Relaxed surfaces of CeTeCl (Pnma)

Miller indices refer to the conventional cell with roughly a = 7.9 Å, b = 4.5 Å, c = 9.4 Å. A slab's termination, or an adsorbate's site, needn't be the most stable one. Unless it was free, the lattice is the bulk crystal's, which may come from another functional.

A (001) slab (8 Ce, 8 Cl and 8 Te atoms), relaxed in r2SCAN+rVV10:
24
Lattice="8.9362 0 0 -4.4689 7.9109 0 0 0 26.0407" pbc="T T F"
Cl 1.099 1.493 7.922
Cl 5.569 1.49 7.922
Ce -1.134 2.138 9.594
Ce 3.334 2.138 9.594
Te 1.101 4.536 9.879
Te 5.568 4.538 9.878
Te 1.107 0.294 11.33
Te 5.577 0.292 11.33
Ce -1.124 5.872 11.885
Ce 3.346 5.869 11.886
Cl -1.133 2.913 12.42
Cl 3.338 2.911 12.42
Cl 1.099 4.999 13.621
Cl 5.57 4.997 13.62
Ce 1.091 2.041 14.154
Ce 5.56 2.039 14.156
Te -1.14 7.618 14.71
Te 3.33 7.617 14.711
Te -1.132 3.372 16.163
Te 3.336 3.374 16.161
Ce 1.103 5.773 16.447
Ce 5.571 5.772 16.447
Cl -1.132 6.42 18.119
Cl 3.337 6.417 18.118

A (001) slab with CO added as an adsorbate (1 C, 8 Ce, 8 Cl, 1 O and 8 Te atoms), relaxed in r2SCAN+rVV10 with the first 12 atoms held:
26
Lattice="8.9362 0 0 4.4673 7.9109 0 0 0 26.0407" pbc="T T F"
Cl 1.099 1.493 6.672
Cl 5.569 1.49 6.672
Ce 3.334 2.138 8.344
Ce 7.802 2.138 8.344
Te 5.568 4.538 8.628
Te 10.037 4.536 8.629
Te 1.107 0.294 10.08
Te 5.577 0.292 10.08
Ce 3.346 5.869 10.636
Ce 7.813 5.872 10.635
Cl 3.338 2.911 11.17
Cl 7.803 2.913 11.17
Cl 5.577 5.004 12.381
Cl 10.042 5.032 12.384
Ce 5.579 2.057 12.937
Ce 10.047 2.068 12.902
Te 12.306 7.621 13.449
Te 7.784 7.625 13.462
Te 3.304 3.423 14.932
Te 7.84 3.415 14.915
Ce 5.578 5.802 15.203
Ce 10.05 5.853 15.238
C 5.575 1.195 15.399
O 5.569 0.702 16.43
Cl 7.759 6.383 16.917
Cl 12.342 6.427 16.902

A (001) slab with CO added as an adsorbate (1 C, 8 Ce, 8 Cl, 1 O and 8 Te atoms), relaxed in r2SCAN+rVV10 with the first 12 atoms held:
26
Lattice="8.9362 0 0 4.4673 7.9109 0 0 0 26.0407" pbc="T T F"
Cl 1.099 1.493 6.672
Cl 5.569 1.49 6.672
Ce 3.334 2.138 8.344
Ce 7.802 2.138 8.344
Te 5.568 4.538 8.628
Te 10.037 4.536 8.629
Te 1.107 0.294 10.08
Te 5.577 0.292 10.08
Ce 3.346 5.869 10.636
Ce 7.813 5.872 10.635
Cl 3.338 2.911 11.17
Cl 7.803 2.913 11.17
Cl 5.57 4.998 12.369
Cl 10.037 5 12.382
Ce 5.559 2.035 12.902
Ce 10.026 2.045 12.905
Te 7.795 7.626 13.458
Te 12.267 7.626 13.457
Te 3.347 3.377 14.916
Te 7.795 3.379 14.917
Ce 5.571 5.797 15.195
Ce 10.039 5.77 15.236
Cl 7.749 6.464 16.884
Cl 12.332 6.461 16.885
C 10.033 4.079 17.365
O 10.032 3.397 18.262

A (001) slab with CO added as an adsorbate (1 C, 8 Ce, 8 Cl, 1 O and 8 Te atoms), relaxed in r2SCAN+rVV10 with the first 12 atoms held:
26
Lattice="8.9362 0 0 4.4673 7.9109 0 0 0 26.0407" pbc="T T F"
Cl 1.099 1.493 6.672
Cl 5.569 1.49 6.672
Ce 3.334 2.138 8.344
Ce 7.802 2.138 8.344
Te 5.568 4.538 8.628
Te 10.037 4.536 8.629
Te 1.107 0.294 10.08
Te 5.577 0.292 10.08
Ce 3.346 5.869 10.636
Ce 7.813 5.872 10.635
Cl 3.338 2.911 11.17
Cl 7.803 2.913 11.17
Cl 5.57 5 12.365
Cl 10.036 5.021 12.382
Ce 5.562 2.047 12.899
Ce 10.028 2.055 12.909
Te 7.794 7.625 13.48
Te 12.271 7.622 13.465
Te 3.316 3.399 14.901
Te 7.821 3.39 14.885
Ce 5.573 5.766 15.198
Ce 10.043 5.852 15.234
O 5.562 0.523 16.402
Cl 7.733 6.316 16.933
Cl 12.356 6.364 16.918
C 5.565 1.488 17

A (212) slab (40 Ce, 40 Cl and 40 Te atoms), relaxed in r2SCAN+rVV10:
120
Lattice="12.9385 0 0 0.5796 20.4224 0 0 0 28.0317" pbc="T T F"
Te 11.9 6.586 7.854
Te 5.72 16.797 7.854
Ce 0.354 3.723 8.286
Ce 7.113 13.934 8.286
Te 3.227 1.981 8.483
Te 9.985 12.192 8.483
Cl 10.475 3.299 8.562
Cl 2.553 5.565 8.616
Cl 4.295 13.51 8.562
Cl 9.312 15.776 8.615
Cl 12.728 1.028 9.173
Cl 1.856 8.834 9.186
Ce 11.948 9.558 9.242
Cl 6.548 11.239 9.173
Cl 8.615 19.045 9.186
Ce 5.769 19.769 9.242
Ce 5.087 4.487 9.292
Ce 11.846 14.698 9.292
Te 7.083 2.008 9.376
Te 0.903 12.219 9.376
Ce 10.023 0.558 10.188
Te 5.108 7.712 10.155
Te 9.002 8.542 10.18
Ce 3.842 10.768 10.187
Te 11.867 17.923 10.154
Te 2.823 18.753 10.18
Ce 10.339 5.624 10.413
Ce 4.16 15.835 10.413
Cl 7.483 5.177 10.949
Cl 1.304 15.388 10.949
Te 0.279 4.187 11.249
Te 7.039 14.399 11.249
Cl 12.427 7.619 11.329
Cl 6.248 17.83 11.329
Ce 2.319 6.836 11.425
Ce 9.079 17.047 11.425
Ce 1.987 1.323 11.463
Ce 8.745 11.534 11.463
Cl 4.84 0.571 11.821
Cl 9.797 2.987 11.839
Cl 11.599 10.782 11.821
Cl 3.617 13.198 11.839
Te 3.971 3.993 12.047
Te 10.73 14.204 12.046
Ce 6.949 2.587 12.639
Ce 0.77 12.798 12.639
Te 12.043 0.39 12.746
Ce 7.166 7.591 12.701
Te 5.863 10.602 12.746
Ce 0.987 17.802 12.701
Te 2.07 9.823 12.757
Te 8.829 20.034 12.757
Te 10.054 6.161 13.61
Te 3.875 16.373 13.61
Cl 9.254 9.656 13.748
Cl 3.075 19.867 13.747
Cl 4.328 7.223 13.751
Cl 11.087 17.434 13.75
Ce 12.097 8.782 13.975
Ce 5.918 18.994 13.975
Ce 11.852 3.457 14.057
Ce 5.672 13.668 14.057
Cl 1.756 2.583 14.284
Cl 6.683 5.016 14.281
Cl 8.515 12.794 14.284
Cl 0.503 15.227 14.281
Te 0.956 6.078 14.421
Te 7.715 16.289 14.421
Te 5.147 1.637 15.286
Te 8.941 2.416 15.275
Ce 3.844 4.648 15.331
Te 11.906 11.849 15.286
Te 2.761 12.627 15.275
Ce 10.603 14.859 15.331
Ce 4.061 9.652 15.392
Ce 10.82 19.863 15.393
Te 7.039 8.246 15.985
Te 0.86 18.457 15.985
Cl 12.35 1.457 16.211
Cl 1.213 9.252 16.192
Cl 6.171 11.668 16.211
Cl 7.973 19.463 16.192
Ce 2.265 0.705 16.568
Ce 8.691 5.403 16.607
Ce 9.024 10.916 16.568
Ce 2.511 15.614 16.607
Cl 11.522 4.62 16.702
Cl 5.342 14.832 16.702
Te 10.731 8.052 16.783
Te 4.551 18.263 16.783
Cl 3.527 7.062 17.083
Cl 10.286 17.273 17.083
Ce 0.671 6.615 17.619
Ce 7.43 16.826 17.619
Ce 7.168 1.471 17.844
Ce 0.988 11.681 17.844
Te 2.008 3.697 17.851
Te 5.903 4.527 17.877
Te 8.767 13.908 17.851
Te 12.662 14.739 17.877
Te 10.107 0.019 18.655
Ce 5.923 7.752 18.74
Te 3.928 10.231 18.655
Ce 12.682 17.964 18.74
Ce 12.001 2.681 18.789
Cl 9.154 3.405 18.846
Ce 5.821 12.893 18.789
Cl 2.975 13.616 18.846
Cl 4.462 1 18.859
Cl 11.221 11.211 18.858
Cl 8.457 6.674 19.416
Cl 2.278 16.885 19.416
Te 1.025 0.047 19.549
Cl 0.535 8.94 19.469
Te 7.784 10.258 19.549
Cl 7.295 19.152 19.47
Ce 10.656 8.516 19.746
Ce 4.477 18.728 19.746
Te 12.049 5.653 20.178
Te 5.87 15.864 20.178

A (210) slab (32 Ce, 32 Cl and 32 Te atoms), relaxed in r2SCAN+rVV10:
96
Lattice="9.347 0 0 -0.0192 23.8708 0 0 0 26.0894" pbc="T T F"
Te 3.093 3.957 7.989
Te 1.561 9.926 7.988
Te 3.08 15.894 7.988
Te 1.551 21.862 7.989
Ce 1.27 1.198 8.187
Ce 3.387 7.165 8.187
Ce 1.262 13.131 8.187
Ce 3.374 19.1 8.186
Cl 4.095 0.593 8.459
Cl 8.765 3.348 8.483
Cl 0.564 6.561 8.456
Cl 5.241 9.315 8.48
Cl 4.086 12.529 8.456
Cl 8.749 15.281 8.479
Cl 0.551 18.497 8.456
Cl 5.23 21.251 8.481
Te 7.767 0.04 9.09
Te 6.24 6.004 9.091
Te 7.758 11.972 9.092
Te 6.227 17.942 9.09
Ce 5.857 2.788 9.485
Ce 8.132 8.76 9.48
Ce 5.859 14.73 9.48
Ce 8.122 20.698 9.48
Ce 1.13 4.606 10.621
Ce 3.516 10.575 10.624
Ce 1.123 16.541 10.622
Ce 3.504 22.507 10.625
Te 1.598 1.367 11.186
Te 3.057 7.336 11.185
Te 1.588 13.303 11.185
Te 3.048 19.27 11.185
Cl 4.077 3.932 11.507
Cl 0.569 9.897 11.504
Cl 4.073 15.864 11.503
Cl 0.559 21.832 11.504
Cl 5.208 0.849 11.598
Cl 8.794 6.817 11.597
Cl 5.199 12.786 11.597
Cl 8.784 18.753 11.596
Te 7.77 3.417 12.082
Te 6.224 9.385 12.08
Te 7.765 15.353 12.08
Te 6.214 21.321 12.079
Ce 8.128 0.157 12.291
Ce 5.876 6.124 12.291
Ce 8.118 12.091 12.292
Ce 5.868 18.058 12.29
Ce 3.45 2.016 13.799
Ce 1.2 7.983 13.798
Ce 3.442 13.95 13.798
Ce 1.19 19.917 13.798
Te 1.553 4.721 14.01
Te 3.094 10.689 14.01
Te 1.548 16.657 14.008
Te 3.084 22.623 14.01
Cl 0.534 1.321 14.493
Cl 4.119 7.288 14.492
Cl 0.524 13.257 14.492
Cl 4.11 19.225 14.491
Cl 5.245 4.21 14.587
Cl 8.749 10.177 14.585
Cl 5.241 16.142 14.582
Cl 8.74 22.113 14.585
Te 6.27 0.804 14.904
Te 7.73 6.771 14.904
Te 6.26 12.738 14.904
Te 7.72 18.707 14.904
Ce 8.195 3.533 15.467
Ce 5.801 9.499 15.466
Ce 8.187 15.468 15.468
Ce 5.794 21.437 15.464
Ce 3.459 5.344 16.61
Ce 1.186 11.314 16.609
Ce 3.461 17.286 16.604
Ce 1.177 23.247 16.61
Te 3.091 2.132 17
Te 1.56 8.102 16.998
Te 3.078 14.07 16.998
Te 1.551 20.033 17
Cl 8.767 1.577 17.633
Cl 0.569 4.793 17.61
Cl 5.232 7.544 17.633
Cl 4.077 10.759 17.609
Cl 8.754 13.513 17.634
Cl 0.552 16.726 17.607
Cl 5.223 19.481 17.631
Cl 4.069 22.694 17.609
Ce 5.944 0.974 17.903
Ce 8.056 6.943 17.903
Ce 5.931 12.909 17.902
Ce 8.047 18.876 17.902
Te 6.237 4.18 18.102
Te 7.756 10.148 18.101
Te 6.225 16.117 18.1
Te 7.748 22.083 18.101

A (001) slab (16 Ce, 16 Cl and 16 Te atoms), relaxed in r2SCAN+rVV10:
48
Lattice="8.9362 0 0 -4.4689 7.9109 0 0 0 35.3877" pbc="T T F"
Cl 1.105 1.483 7.927
Cl 5.574 1.48 7.926
Ce -1.129 2.128 9.601
Ce 3.34 2.127 9.602
Te 1.105 4.534 9.869
Te 5.573 4.535 9.869
Te 1.11 0.323 11.342
Te 5.579 0.323 11.342
Ce -1.121 5.87 11.847
Ce 3.348 5.869 11.847
Cl -1.128 2.926 12.457
Cl 3.341 2.925 12.457
Cl 1.103 5.045 13.618
Cl 5.571 5.044 13.618
Ce 1.099 2.081 14.22
Ce 5.568 2.081 14.22
Te -1.133 7.652 14.597
Te 3.336 7.651 14.597
Te -1.134 3.659 16.12
Te 3.334 3.66 16.12
Ce -3.367 6.03 16.473
Ce 1.101 6.031 16.473
Cl 1.098 1.075 17.141
Cl 5.567 1.076 17.14
Cl -1.14 6.834 18.248
Cl 3.328 6.835 18.247
Ce 3.326 1.879 18.915
Ce 7.794 1.88 18.915
Te 1.092 4.25 19.267
Te 5.56 4.251 19.268
Te 1.091 0.259 20.791
Te 5.56 0.258 20.791
Ce -1.141 5.83 21.167
Ce 3.327 5.829 21.167
Cl -1.145 2.866 21.77
Cl 3.323 2.865 21.77
Cl 1.086 4.985 22.931
Cl 5.554 4.984 22.931
Ce 1.078 2.041 23.54
Ce 5.547 2.04 23.54
Te -1.153 7.587 24.046
Te 3.316 7.587 24.045
Te -1.147 3.375 25.519
Te 3.321 3.376 25.519
Ce 1.087 5.784 25.786
Ce 5.556 5.782 25.787
Cl -1.147 6.43 27.462
Cl 3.321 6.427 27.46

A (101) slab (16 Ce, 16 Cl and 16 Te atoms), relaxed in r2SCAN+rVV10:
48
Lattice="8.9362 0 0 -4.4587 12.2455 0 0 0 26.7396" pbc="T T F"
Cl 1.107 0.034 6.98
Cl 5.581 0.031 6.983
Cl 1.113 6.278 7.666
Cl 5.584 6.279 7.666
Ce 3.344 1.052 8.31
Ce 7.812 1.053 8.317
Te -1.119 9.12 9.069
Te 3.35 9.122 9.07
Te 1.111 3.086 9.321
Te 5.579 3.086 9.319
Ce -1.12 5.912 9.336
Ce 3.348 5.914 9.336
Te 3.342 0.125 11.195
Te 7.811 0.124 11.198
Ce -3.353 9.809 11.183
Ce 1.114 9.809 11.181
Te 1.112 6.627 11.596
Te 5.583 6.627 11.595
Cl -1.123 3.817 12.158
Cl 3.346 3.818 12.157
Ce 1.108 2.02 12.698
Ce 5.574 2.019 12.698
Cl -1.12 9.045 12.992
Cl 3.348 9.043 12.991
Cl -3.351 11.4 13.748
Cl 1.117 11.398 13.747
Ce -1.119 6.179 14.041
Ce 3.348 6.178 14.042
Cl 1.11 4.38 14.583
Cl 5.579 4.381 14.582
Te 3.343 1.571 15.143
Te 7.809 1.571 15.145
Te 1.113 8.073 15.544
Te 5.581 8.074 15.542
Ce -1.118 10.634 15.559
Ce 3.35 10.634 15.557
Ce 1.107 2.284 17.404
Ce 5.575 2.286 17.403
Te -1.123 5.112 17.421
Te 3.345 5.112 17.419
Te -3.353 11.321 17.67
Te 1.115 11.324 17.671
Ce 1.111 7.146 18.429
Ce 5.579 7.144 18.423
Cl 3.343 1.92 19.074
Cl 7.808 1.919 19.073
Cl -1.126 8.166 19.757
Cl 3.348 8.163 19.759

A (112) slab (16 Ce, 16 Cl and 16 Te atoms), relaxed in r2SCAN+rVV10:
48
Lattice="9.0859 0 0 4.4001 12.1673 0 0 0 26.1417" pbc="T T F"
Cl 10.973 10.791 7.411
Te 5.971 7.988 8.08
Cl 3.065 3.005 8.343
Ce 3.597 5.756 8.321
Ce 9.066 8.915 8.271
Te 8.656 1.511 8.373
Cl 6.03 4.355 8.488
Te 9.479 5.669 8.539
Te 7.565 11.53 8.978
Ce 5.682 1.501 9.293
Ce 4.423 10.719 9.348
Cl 11.731 8.337 9.398
Ce 1.167 3.187 10.647
Ce 6.931 6.193 10.781
Cl 8.683 8.566 10.953
Te 3.742 5.451 11.306
Te 10.979 11.342 11.408
Cl 3.793 1.866 11.537
Cl 0.857 0.392 11.578
Te 7.165 3.045 11.687
Te 5.374 8.913 11.981
Ce 7.812 11.144 12.24
Cl 9.473 5.778 12.327
Ce 11.316 8.213 12.344
Ce 4.668 3.669 13.794
Cl 6.511 6.104 13.812
Ce 8.172 0.737 13.897
Te 1.524 2.969 14.158
Te 8.819 8.837 14.452
Cl 12.19 10.016 14.602
Cl 6.041 11.49 14.56
Te 5.005 0.54 14.73
Te 3.156 6.43 14.833
Cl 7.301 3.316 15.185
Ce 9.053 5.689 15.357
Ce 5.731 8.694 15.491
Cl 4.252 3.544 16.742
Ce 2.475 1.162 16.789
Ce 10.301 10.382 16.845
Te 8.42 0.351 17.16
Te 6.505 6.212 17.6
Cl 9.953 7.527 17.65
Ce 3.301 6.126 17.817
Cl 3.832 8.876 17.795
Te 7.327 10.37 17.765
Ce 6.919 2.967 17.866
Te 10.013 3.894 18.058
Cl 5.013 1.086 18.724

A (110) slab (16 Ce, 16 Cl and 16 Te atoms), relaxed in r2SCAN+rVV10:
48
Lattice="9.0859 0 0 0.0048 9.347 0 0 0 30.8464" pbc="T T F"
Te 5.321 1.439 7.674
Cl 6.342 5.458 7.951
Ce 2.435 1.255 8.837
Ce 6.562 8.085 8.796
Cl 0.283 8.353 8.797
Cl 3.12 4.097 8.877
Te 3.592 7.74 9.581
Te 8.899 2.953 9.673
Ce 5.763 3.561 10.121
Ce 1.335 5.715 10.617
Cl 6.607 0.531 11.023
Te 7.251 6.264 11.384
Te 3.224 1.62 11.769
Cl 3.875 5.199 12.015
Ce 9.053 1.36 12.52
Ce 4.696 8.144 12.569
Cl 0.896 4.147 12.989
Te 1.487 7.819 13.195
Te 6.601 3.153 13.58
Cl 7.272 8.837 14.032
Ce 3.501 3.488 14.432
Ce 8.14 5.953 14.508
Cl 4.3 0.605 14.938
Te 4.968 6.29 15.262
Te 0.97 1.621 15.586
Cl 1.637 5.279 15.912
Ce 6.885 1.279 16.342
Ce 2.438 8.163 16.417
Cl 7.753 4.165 16.816
Te 8.424 7.829 17.269
Te 4.452 3.146 17.657
Cl 5.044 8.82 17.86
Ce 1.244 3.471 18.28
Ce 5.966 6.03 18.327
Cl 2.063 0.527 18.834
Te 2.71 6.297 19.08
Te 7.773 1.59 19.465
Cl 8.419 5.201 19.822
Ce 4.603 1.038 20.234
Ce 0.18 8.233 20.726
Te 6.128 7.617 21.174
Te 2.348 3.065 21.268
Ce 3.504 5.926 22.011
Cl 2.823 8.77 21.973
Ce 8.464 3.413 22.051
Cl 5.656 3.674 22.054
Cl 8.681 0.784 22.895
Te 0.619 6.112 23.173

A (301) slab (40 Ce, 40 Cl and 40 Te atoms), relaxed in r2SCAN+rVV10:
120
Lattice="8.9362 0 0 -4.4383 29.1358 0 0 0 27.4878" pbc="T T F"
Cl 3.34 6.401 7.094
Cl 7.809 6.401 7.094
Cl 1.134 17.978 7.142
Cl 5.602 17.978 7.142
Cl -1.104 20.839 7.403
Cl 3.365 20.839 7.401
Cl 1.098 2.834 7.88
Cl 5.569 2.834 7.88
Te -1.101 14.752 8.21
Te 3.368 14.752 8.21
Te -3.324 28.309 8.335
Te 1.144 28.31 8.335
Ce 1.105 5.58 8.547
Ce 5.574 5.581 8.547
Ce -3.337 22.261 8.45
Ce 1.132 22.262 8.451
Te -1.103 24.573 8.608
Te 3.366 24.573 8.607
Ce -1.101 17.821 8.771
Ce 3.368 17.821 8.771
Ce 3.354 1.19 9.368
Ce 7.822 1.191 9.368
Te 1.136 10.822 9.454
Te 5.605 10.822 9.455
Ce 1.132 13.906 10.326
Ce 5.6 13.907 10.326
Te 3.34 4.431 10.449
Te 7.808 4.429 10.45
Te 1.134 19.716 10.561
Te 5.601 19.714 10.564
Ce -3.335 26.149 10.623
Ce 1.133 26.15 10.623
Cl 1.107 7.435 10.679
Cl 5.578 7.435 10.679
Cl -3.334 23.058 11.062
Cl 1.135 23.061 11.063
Cl -1.096 27.944 11.198
Cl 3.373 27.945 11.197
Ce -1.088 9.687 11.377
Ce 3.38 9.688 11.377
Te -1.112 16.308 11.55
Te 3.354 16.308 11.55
Cl -1.103 12.572 11.738
Cl 3.365 12.572 11.738
Te 1.114 1.694 11.781
Te 5.579 1.693 11.781
Ce -1.1 21.559 12.332
Ce 3.366 21.559 12.333
Ce 1.111 4.944 12.822
Ce 5.579 4.945 12.822
Te -1.099 24.816 12.898
Te 3.371 24.814 12.898
Cl 1.128 14.174 13.465
Cl 5.595 14.175 13.464
Cl -3.33 27.592 13.645
Cl 1.14 27.591 13.644
Te 3.346 7.179 13.674
Te 7.815 7.18 13.675
Ce 1.13 17.147 13.711
Ce 5.598 17.149 13.71
Ce 3.345 0.44 13.778
Ce 7.813 0.441 13.776
Te 1.129 10.409 13.813
Te 5.597 10.409 13.814
Cl -1.101 19.132 13.842
Cl 3.365 19.133 13.844
Cl 3.348 3.413 14.024
Cl 7.815 3.414 14.023
Te -3.333 21.908 14.59
Te 1.134 21.91 14.59
Ce -1.104 12.644 14.666
Ce 3.364 12.644 14.666
Ce -3.331 25.165 15.156
Ce 1.139 25.166 15.155
Cl 1.109 5.017 15.75
Te -1.107 15.895 15.706
Te 3.364 15.895 15.707
Cl 5.578 5.017 15.75
Te 1.119 1.28 15.938
Te 5.589 1.28 15.938
Ce 1.095 7.902 16.111
Ce 5.564 7.901 16.111
Cl 1.131 18.779 16.29
Cl 5.601 18.78 16.289
Cl -1.097 23.666 16.425
Cl 3.37 23.663 16.425
Cl -1.1 10.153 16.809
Cl 3.365 10.153 16.809
Ce -1.097 20.576 16.865
Ce 3.371 20.575 16.865
Te -1.096 27.01 16.924
Te 3.371 27.008 16.927
Te 1.135 13.16 17.038
Te 5.603 13.158 17.039
Ce 3.343 3.682 17.162
Ce 7.812 3.682 17.162
Te 3.338 6.766 18.033
Te 7.807 6.767 18.034
Ce 1.121 16.398 18.12
Ce 5.589 16.399 18.12
Ce -3.331 28.904 18.717
Ce 1.137 28.904 18.717
Ce -1.098 12.008 18.941
Ce 3.369 12.008 18.94
Te -3.329 22.151 18.88
Te 1.138 22.151 18.88
Ce -1.094 24.463 19.037
Ce 3.373 24.463 19.037
Te -1.108 18.415 19.153
Te 3.361 18.414 19.153
Te 1.108 2.837 19.278
Te 5.576 2.837 19.278
Cl -1.091 14.754 19.608
Cl 3.375 14.754 19.607
Cl -3.328 25.885 20.085
Cl 1.14 25.886 20.087
Cl -1.097 28.747 20.346
Cl 3.371 28.747 20.346
Cl 1.134 11.188 20.394
Cl 5.603 11.188 20.394

A (102) slab (24 Ce, 24 Cl and 24 Te atoms), relaxed in r2SCAN+rVV10:
72
Lattice="8.9362 0 0 0.0086 18.3768 0 0 0 27.5195" pbc="T T F"
Cl 1.109 14.845 7.494
Cl 5.577 14.846 7.493
Te 3.345 17.969 8.017
Te 7.813 17.969 8.017
Cl 3.345 7.453 8.603
Cl 7.813 7.453 8.602
Te 3.329 3.611 8.772
Te 7.797 3.611 8.772
Ce 3.344 15.058 9.166
Ce 7.812 15.058 9.167
Ce 1.102 1.101 9.61
Ce 5.57 1.101 9.609
Ce 1.088 5.614 9.854
Ce 5.556 5.615 9.854
Ce 3.344 10.054 10.031
Ce 7.812 10.054 10.031
Te 1.11 12.238 9.998
Te 5.578 12.238 9.996
Cl 1.109 8.477 10.851
Cl 5.578 8.477 10.851
Te 1.108 16.466 11.113
Te 5.576 16.466 11.113
Cl 3.335 0.887 11.637
Cl 7.803 0.887 11.637
Cl 1.101 3.313 11.762
Cl 5.569 3.313 11.762
Te 3.336 6.062 12.276
Te 7.804 6.062 12.276
Cl 3.345 13.907 12.728
Cl 7.812 13.907 12.728
Te 3.347 10.255 13.118
Te 7.815 10.255 13.118
Ce 3.341 16.803 13.487
Ce 7.809 16.803 13.486
Ce 3.342 3.067 13.643
Ce 7.81 3.066 13.643
Ce 1.103 7.858 13.877
Ce 5.571 7.858 13.877
Ce 1.113 12.499 14.033
Ce 5.581 12.499 14.034
Te 1.098 0.67 14.402
Te 5.566 0.67 14.402
Cl 1.109 15.394 14.791
Cl 5.578 15.395 14.791
Te 1.109 4.863 15.243
Te 5.577 4.863 15.243
Cl 3.344 7.611 15.758
Cl 7.813 7.611 15.758
Cl 1.111 10.038 15.882
Cl 5.579 10.038 15.882
Te 3.346 12.836 16.406
Te 7.814 12.836 16.406
Cl 3.336 2.448 16.669
Cl 7.804 2.448 16.668
Ce 1.102 0.871 17.489
Ce 5.57 0.871 17.489
Te 3.344 17.063 17.521
Te 7.812 17.063 17.523
Ce 3.357 5.311 17.665
Ce 7.825 5.31 17.665
Ce 3.343 9.824 17.91
Ce 7.812 9.824 17.91
Ce 1.11 14.243 18.353
Ce 5.579 14.243 18.353
Te 1.116 7.314 18.748
Te 5.585 7.314 18.748
Cl 1.1 3.472 18.917
Cl 5.568 3.472 18.917
Te 1.109 11.333 19.503
Te 5.577 11.333 19.503
Cl 3.345 14.457 20.026
Cl 7.813 14.456 20.026

A (011) slab (24 Ce, 24 Cl and 24 Te atoms), relaxed in r2SCAN+rVV10:
72
Lattice="13.0388 0 0 3.4389 12.5768 0 0 0 27.0157" pbc="T T F"
Te 13.222 4.459 7.793
Te 6.071 5.288 7.793
Te 8.422 10.748 7.793
Te 14.31 11.576 7.793
Cl 6.508 1.402 8.557
Cl 9.59 5.906 8.557
Cl 14.746 7.69 8.557
Cl 4.789 12.194 8.557
Ce 12.316 1.612 9.089
Ce 3.085 5.164 9.089
Ce 7.516 7.901 9.089
Ce 11.324 11.453 9.089
Ce 3.973 0.336 9.874
Ce 7.893 3.743 9.874
Ce 12.212 6.624 9.874
Ce 3.093 10.031 9.875
Cl 9.406 1.14 10.132
Cl 1.862 2.482 10.131
Cl 4.606 7.428 10.132
Cl 10.101 8.771 10.132
Te 5.017 3.537 11.192
Te 11.256 3.905 11.192
Te 13.256 9.825 11.192
Te 6.456 10.194 11.192
Te 1.59 5.818 11.851
Te 7.752 6.286 11.851
Te 9.828 12.106 11.851
Te 15.99 12.574 11.851
Cl 2.942 0.844 12.719
Cl 8.111 2.615 12.719
Cl 11.182 7.132 12.719
Cl 3.31 8.903 12.719
Ce 13.765 2.838 13.019
Ce 4.65 6.238 13.018
Ce 8.965 9.127 13.019
Ce 12.889 12.527 13.018
Ce 5.414 1.846 13.997
Ce 9.729 4.734 13.997
Ce 13.652 8.134 13.997
Ce 4.929 11.022 13.998
Cl 11.068 2.07 14.297
Cl 3.197 3.84 14.297
Cl 6.268 8.358 14.297
Cl 11.436 10.129 14.297
Te 6.627 4.687 15.165
Te 12.789 5.154 15.165
Te 14.866 10.975 15.164
Te 7.989 11.443 15.165
Te 7.923 0.779 15.824
Te 1.122 1.147 15.824
Te 3.123 7.067 15.824
Te 9.361 7.436 15.824
Cl 4.278 2.202 16.884
Cl 9.772 3.544 16.884
Cl 12.516 8.49 16.883
Cl 4.972 9.833 16.884
Ce 11.286 0.941 17.141
Ce 2.166 4.348 17.142
Ce 6.486 7.23 17.141
Ce 10.405 10.637 17.142
Ce 6.863 3.072 17.927
Ce 11.293 5.808 17.927
Ce 15.101 9.36 17.927
Ce 6.494 12.097 17.926
Cl 12.671 3.282 18.458
Cl 4.789 5.067 18.458
Cl 7.871 9.571 18.458
Cl 13.028 11.355 18.458
Te 5.957 0.225 19.223
Te 8.308 5.685 19.223
Te 14.195 6.513 19.223
Te 3.508 11.973 19.222

A (111) slab (24 Ce, 24 Cl and 24 Te atoms), relaxed in r2SCAN+rVV10:
72
Lattice="9.0859 0 0 4.405 20.2555 0 0 0 25.9535" pbc="T T F"
Cl 1.356 2.181 7.702
Cl 3.554 12.309 7.703
Te 6.548 0.843 7.982
Cl 6.495 8.102 8.007
Te 8.749 10.973 7.985
Cl 8.697 18.23 8.007
Ce 3.493 0.808 8.925
Ce 5.692 10.938 8.926
Te 3.105 8.995 9.31
Te 5.308 19.123 9.31
Ce 4.647 6.334 9.351
Ce 6.849 16.461 9.351
Te 1.559 5.417 9.47
Te 3.763 15.544 9.469
Ce 8.392 2.817 9.703
Ce 10.593 12.948 9.705
Ce 9.084 8.334 9.826
Ce 11.287 18.461 9.825
Te 4.996 3.28 10.505
Cl 7.294 6.039 10.485
Te 7.197 13.409 10.507
Cl 9.497 16.166 10.484
Cl 1.701 1.959 11.031
Cl 3.902 12.087 11.032
Cl 7.763 0.611 11.417
Cl 9.966 10.74 11.418
Te 6.603 9.524 11.629
Te 8.806 19.651 11.628
Cl 4.302 6.777 12.033
Cl 6.505 16.906 12.033
Ce 2.393 4.509 12.48
Ce 3.457 9.542 12.546
Ce 4.597 14.637 12.482
Ce 5.66 19.67 12.546
Te 10.049 7.433 12.905
Te 12.252 17.56 12.903
Te 8.428 3.835 13.049
Te 10.63 13.964 13.05
Ce 5.934 1.726 13.407
Ce 8.136 11.854 13.407
Ce 6.998 6.759 13.473
Ce 9.199 16.887 13.472
Cl 5.089 4.491 13.921
Cl 7.291 14.619 13.921
Te 2.788 1.745 14.324
Te 4.99 11.873 14.325
Cl 8.511 0.528 14.536
Cl 10.713 10.657 14.537
Cl 7.69 9.31 14.922
Cl 9.894 19.437 14.921
Te 4.395 7.988 15.449
Te 6.599 18.115 15.447
Cl 2.097 5.229 15.468
Cl 4.299 15.358 15.47
Ce 9.393 2.934 16.128
Ce 11.594 13.064 16.129
Ce 12.289 18.576 16.249
Ce 10.085 8.452 16.25
Te 7.832 5.852 16.484
Te 10.033 15.98 16.484
Te 6.286 2.274 16.643
Ce 4.744 4.935 16.603
Te 8.488 12.402 16.644
Ce 6.947 15.063 16.603
Ce 3.699 0.331 17.027
Ce 5.898 10.46 17.028
Cl 2.896 3.167 17.946
Cl 5.099 13.294 17.946
Te 0.642 0.296 17.969
Te 2.843 10.426 17.971
Cl 8.035 9.087 18.252
Cl 10.242 19.215 18.25
